Relaxed surfaces of Pt6CdZn3 (P21/m)

Miller indices refer to the conventional cell with roughly a = 8.2 Å, b = 4.1 Å, c = 9.0 Å, beta = 96.8°. A slab's termination, or an adsorbate's site, needn't be the most stable one. Unless it was free, the lattice is the bulk crystal's, which may come from another functional.

A (001) slab with Cd3Pt4Zn beyond the crystal's formula (6 Cd, 22 Pt and 10 Zn atoms), relaxed in r2SCAN:
38
Lattice="4.0521 0 0 0 8.3683 0 0 0 30.2325" pbc="T T F"
Cd 1.013 0.263 7.046
Cd 3.039 4.504 7.165
Pt 3.039 1.758 8.147
Pt 1.013 6.157 8.296
Pt 1.013 3.432 8.754
Zn 3.039 7.608 8.981
Pt 1.013 0.753 9.809
Pt 3.039 5.056 9.906
Zn 3.039 2.48 10.611
Zn 1.013 6.63 10.895
Pt 1.013 3.97 11.494
Pt 3.039 8.344 11.596
Zn 1.013 1.497 12.378
Pt 3.039 5.714 12.493
Pt 3.039 2.94 13.216
Pt 1.013 7.451 13.407
Zn 3.039 0.518 14.198
Cd 1.013 4.706 14.197
Pt 1.013 1.92 15.035
Pt 3.039 6.449 15.197
Cd 3.039 3.662 16.035
Zn 1.013 7.85 16.034
Pt 3.039 0.917 16.826
Pt 1.013 5.428 17.017
Pt 1.013 2.654 17.74
Zn 3.039 6.871 17.854
Pt 1.013 0.024 18.637
Pt 3.039 4.398 18.739
Zn 3.039 1.738 19.338
Zn 1.013 5.889 19.622
Pt 1.013 3.312 20.327
Pt 3.039 7.615 20.424
Zn 1.013 0.76 21.252
Pt 3.039 4.937 21.478
Pt 3.039 2.212 21.936
Pt 1.013 6.611 22.085
Cd 1.013 3.864 23.068
Cd 3.039 8.105 23.186

A (001) slab with Cd5Pt6Zn beyond the crystal's formula (8 Cd, 24 Pt and 10 Zn atoms), relaxed in r2SCAN:
42
Lattice="4.0521 0 0 0 8.3683 0 0 0 32.3718" pbc="T T F"
Cd 3.039 2.51 7.092
Cd 1.013 6.695 7.361
Pt 1.013 3.995 8.217
Pt 3.039 0.007 8.344
Zn 1.013 1.473 8.988
Pt 3.039 5.685 9.005
Pt 3.039 2.916 9.857
Pt 1.013 7.426 10.115
Zn 3.039 0.504 10.899
Cd 1.013 4.732 10.857
Pt 1.013 1.92 11.673
Pt 3.039 6.423 11.875
Cd 3.039 3.656 12.664
Zn 1.013 7.849 12.702
Pt 3.039 0.936 13.494
Pt 1.013 5.424 13.705
Pt 1.013 2.665 14.387
Zn 3.039 6.875 14.513
Pt 1.013 0.027 15.286
Pt 3.039 4.376 15.368
Zn 3.039 1.754 16.023
Zn 1.013 5.916 16.348
Pt 1.013 3.294 17.004
Pt 3.039 7.643 17.086
Zn 1.013 0.795 17.859
Pt 3.039 5.005 17.985
Pt 3.039 2.246 18.667
Pt 1.013 6.734 18.877
Cd 1.013 4.013 19.707
Zn 3.039 8.19 19.669
Pt 1.013 1.247 20.497
Pt 3.039 5.75 20.698
Cd 3.039 2.938 21.514
Zn 1.013 7.166 21.473
Pt 3.039 0.244 22.257
Pt 1.013 4.753 22.514
Pt 1.013 1.985 23.367
Zn 3.039 6.197 23.384
Pt 1.013 7.662 24.027
Pt 3.039 3.675 24.155
Cd 3.039 0.975 25.011
Cd 1.013 5.16 25.28

A (001) slab with Cd4Pt2 beyond the crystal's formula (6 Cd, 14 Pt and 6 Zn atoms), relaxed in r2SCAN:
26
Lattice="4.0521 0 0 0 8.3683 0 0 0 25.0376" pbc="T T F"
Cd 3.039 0.467 6.926
Cd 1.013 4.865 7.22
Pt 1.013 1.928 8.073
Pt 3.039 6.376 8.321
Cd 3.039 3.616 8.932
Zn 1.013 7.821 8.918
Pt 3.039 0.863 9.785
Pt 1.013 5.419 10.12
Pt 1.013 2.663 10.724
Zn 3.039 6.859 10.928
Pt 1.013 8.366 11.575
Pt 3.039 4.344 11.697
Zn 3.039 1.735 12.292
Zn 1.013 5.935 12.745
Pt 1.013 3.326 13.341
Pt 3.039 7.672 13.463
Zn 1.013 0.811 14.11
Pt 3.039 5.007 14.314
Pt 3.039 2.251 14.917
Pt 1.013 6.807 15.253
Cd 1.013 4.054 16.106
Zn 3.039 8.217 16.12
Pt 1.013 1.294 16.716
Pt 3.039 5.742 16.965
Cd 3.039 2.805 17.817
Cd 1.013 7.203 18.112

A (001) slab with Cd3Pt2Zn beyond the crystal's formula (10 Cd, 44 Pt and 22 Zn atoms), relaxed in r2SCAN:
76
Lattice="8.1042 0 0 0 8.3683 0 0 0 30.2325" pbc="T T F"
Cd 1.012 0.278 7.056
Cd 3.038 4.5 7.161
Cd 7.092 4.5 7.162
Zn 5.066 0.261 7.404
Pt 3.08 1.735 8.142
Pt 7.05 1.736 8.142
Pt 1.013 6.148 8.292
Pt 5.065 6.196 8.276
Pt 1.013 3.408 8.735
Pt 5.065 3.456 8.748
Zn 3.037 7.612 8.975
Zn 7.093 7.612 8.975
Pt 1.013 0.757 9.804
Pt 5.065 0.789 9.885
Pt 3.044 5.069 9.894
Pt 7.086 5.07 9.896
Zn 3.03 2.487 10.602
Zn 7.1 2.487 10.603
Zn 1.013 6.632 10.892
Zn 5.065 6.628 10.889
Pt 1.013 3.97 11.479
Pt 5.065 3.966 11.488
Pt 3.034 8.344 11.604
Pt 7.096 8.344 11.604
Zn 1.013 1.497 12.378
Zn 5.065 1.503 12.414
Pt 3.039 5.71 12.485
Pt 7.091 5.71 12.488
Pt 3.034 2.944 13.213
Pt 7.096 2.942 13.214
Pt 1.013 7.448 13.406
Pt 5.065 7.445 13.406
Zn 3.039 0.52 14.202
Zn 7.091 0.519 14.202
Cd 1.012 4.707 14.193
Cd 5.066 4.703 14.195
Pt 1.013 1.924 15.039
Pt 5.065 1.926 15.045
Pt 3.039 6.442 15.187
Pt 7.091 6.445 15.194
Cd 3.038 3.665 16.037
Cd 7.092 3.662 16.04
Zn 1.013 7.85 16.03
Zn 5.065 7.848 16.03
Pt 3.039 0.923 16.827
Pt 7.091 0.92 16.826
Pt 1.008 5.426 17.018
Pt 5.07 5.424 17.019
Pt 1.013 2.658 17.744
Pt 5.065 2.659 17.747
Zn 3.039 6.865 17.818
Zn 7.091 6.871 17.854
Pt 1.008 0.025 18.628
Pt 5.07 0.024 18.628
Pt 3.039 4.402 18.744
Pt 7.092 4.399 18.754
Zn 3.039 1.74 19.343
Zn 7.091 1.736 19.341
Zn 1.004 5.881 19.629
Zn 5.074 5.881 19.63
Pt 1.018 3.298 20.337
Pt 5.061 3.299 20.339
Pt 3.039 7.579 20.347
Pt 7.091 7.611 20.429
Zn 1.011 0.756 21.258
Zn 5.067 0.756 21.258
Pt 3.04 4.912 21.485
Pt 7.091 4.961 21.498
Pt 7.091 2.22 21.941
Pt 3.039 2.172 21.957
Pt 1.054 6.632 22.091
Pt 5.024 6.633 22.091
Zn 3.038 8.108 22.828
Cd 1.012 3.868 23.071
Cd 5.067 3.868 23.072
Cd 7.092 8.09 23.177

A (001) slab with Cd6Pt4Zn2 beyond the crystal's formula (10 Cd, 28 Pt and 14 Zn atoms), relaxed in r2SCAN:
52
Lattice="8.1042 0 0 0 8.3683 0 0 0 25.0376" pbc="T T F"
Cd 3.041 0.487 6.94
Cd 1.002 4.881 7.216
Cd 5.076 4.878 7.217
Zn 7.089 0.472 7.265
Pt 0.96 1.908 8.062
Pt 5.118 1.909 8.067
Pt 3.04 6.372 8.31
Pt 7.09 6.43 8.297
Cd 3.039 3.597 8.903
Cd 7.091 3.644 8.937
Zn 1.022 7.826 8.92
Zn 5.056 7.825 8.923
Pt 3.038 0.879 9.78
Pt 7.092 0.879 9.838
Pt 1.012 5.423 10.102
Pt 5.066 5.425 10.11
Pt 1.018 2.674 10.719
Pt 5.06 2.674 10.725
Zn 3.039 6.863 10.916
Zn 7.091 6.857 10.921
Pt 1.018 0.001 11.581
Pt 5.06 0.003 11.581
Pt 3.04 4.344 11.688
Pt 7.09 4.348 11.698
Zn 3.04 1.736 12.296
Zn 7.09 1.746 12.319
Zn 1.014 5.924 12.719
Zn 5.065 5.934 12.742
Pt 1.014 3.322 13.339
Pt 5.064 3.326 13.35
Pt 3.044 7.667 13.457
Pt 7.086 7.669 13.457
Zn 1.013 0.813 14.116
Zn 5.065 0.807 14.122
Pt 3.044 4.996 14.313
Pt 7.086 4.996 14.319
Pt 3.038 2.245 14.928
Pt 7.092 2.247 14.935
Pt 1.012 6.791 15.2
Pt 5.066 6.791 15.258
Cd 1.013 4.026 16.101
Cd 5.065 4.073 16.134
Zn 3.048 8.213 16.115
Zn 7.082 8.213 16.117
Pt 1.014 1.24 16.741
Pt 5.064 1.298 16.728
Pt 2.986 5.761 16.971
Pt 7.144 5.762 16.976
Cd 3.028 2.792 17.82
Cd 7.102 2.789 17.822
Zn 1.015 7.198 17.772
Cd 5.063 7.183 18.098

A (001) slab (4 Cd, 24 Pt and 12 Zn atoms), relaxed in r2SCAN:
40
Lattice="4.0521 0 0 0 8.3683 0 0 0 31.823" pbc="T T F"
Pt 3.039 7.181 7.561
Cd 3.039 4.401 7.857
Zn 1.013 0.317 8.004
Pt 3.039 1.652 8.876
Pt 1.013 6.104 9.067
Pt 1.013 3.384 9.525
Zn 3.039 7.592 9.998
Pt 1.013 0.795 10.634
Pt 3.039 5.014 10.657
Zn 3.039 2.463 11.349
Zn 1.013 6.614 11.673
Pt 1.013 3.964 12.26
Pt 3.039 0.001 12.453
Zn 1.013 1.508 13.203
Pt 3.039 5.706 13.255
Pt 3.039 2.939 13.988
Pt 1.013 7.435 14.197
Zn 3.039 0.524 15.026
Cd 1.013 4.7 14.98
Pt 1.013 1.937 15.844
Pt 3.039 6.431 15.979
Cd 3.039 3.668 16.843
Zn 1.013 7.845 16.797
Pt 3.039 0.933 17.626
Pt 1.013 5.429 17.835
Pt 1.013 2.663 18.568
Zn 3.039 6.861 18.62
Pt 1.013 8.367 19.37
Pt 3.039 4.404 19.563
Zn 3.039 1.754 20.15
Zn 1.013 5.905 20.474
Pt 1.013 3.354 21.166
Pt 3.039 7.573 21.189
Zn 1.013 0.776 21.825
Pt 3.039 4.984 22.298
Pt 3.039 2.264 22.756
Pt 1.013 6.716 22.947
Zn 3.039 8.051 23.819
Cd 1.013 3.967 23.966
Pt 1.013 1.187 24.262
